Relaxed structures: F-43m BN(110) on F-43m YNiBi(110)

3 cells of BN(110) on 1 of YNiBi(110), with [1-1-2] along [1-10]; the film is strained by +2.8% and +2.8% in the plane and −0.4% along its normal. The learned potential PET-MAD placed the film on the substrate, for up to three pairs of terminations. DFT then relaxed up to 6 Å on each side of the interface, with the rest of the substrate held and the rest of the film rigid, and the same atoms of each slab alone.

The strained slab of F-43m BN(110) alone (33 B and 33 N atoms), relaxed in r2SCAN+rVV10:
66
Lattice="4.5449 0 0 0 6.4275 0 0 0 25.92" pbc="T T F"
N 4.539 0.599 6.648
N 3.023 2.741 6.648
N 1.511 4.883 6.647
B 4.319 2.051 6.845
B 2.807 4.193 6.845
B 1.289 6.334 6.846
B 3.712 0.012 7.821
N 2.224 0.567 7.842
B 2.195 2.155 7.821
N 0.708 2.711 7.841
B 0.683 4.298 7.821
N 3.741 4.853 7.842
B 1.439 0.012 9.169
N 4.473 0.551 9.159
B 4.469 2.155 9.167
N 2.957 2.693 9.158
B 2.954 4.297 9.167
N 1.443 4.835 9.159
B 3.719 0.021 10.417
N 2.204 0.556 10.417
B 2.204 2.163 10.417
N 0.689 2.699 10.417
B 0.689 4.306 10.417
N 3.719 4.841 10.417
B 1.447 0.021 11.689
N 4.476 0.556 11.689
B 4.476 2.163 11.689
N 2.962 2.699 11.689
B 2.962 4.306 11.689
N 1.447 4.841 11.689
B 3.719 0.021 12.96
N 2.204 0.556 12.96
B 2.204 2.163 12.96
N 0.689 2.699 12.96
B 0.689 4.306 12.96
N 3.719 4.841 12.96
B 1.447 0.021 14.231
N 4.476 0.556 14.231
B 4.476 2.163 14.231
N 2.962 2.699 14.231
B 2.962 4.306 14.231
N 1.447 4.841 14.231
B 3.719 0.021 15.502
N 2.204 0.556 15.502
B 2.204 2.163 15.502
N 0.689 2.699 15.502
B 0.689 4.306 15.502
N 3.719 4.841 15.502
B 1.442 0.017 16.746
B 4.472 2.16 16.746
B 2.957 4.302 16.746
N 4.475 0.555 16.761
N 2.96 2.698 16.761
N 1.445 4.84 16.761
B 3.716 0.018 18.09
N 2.228 0.573 18.078
B 2.201 2.161 18.09
N 0.713 2.716 18.078
B 0.686 4.303 18.09
N 3.743 4.858 18.078
B 4.317 2.05 19.064
B 2.802 4.193 19.064
B 1.287 6.335 19.064
N 4.543 0.602 19.269
N 3.028 2.744 19.269
N 1.513 4.887 19.269
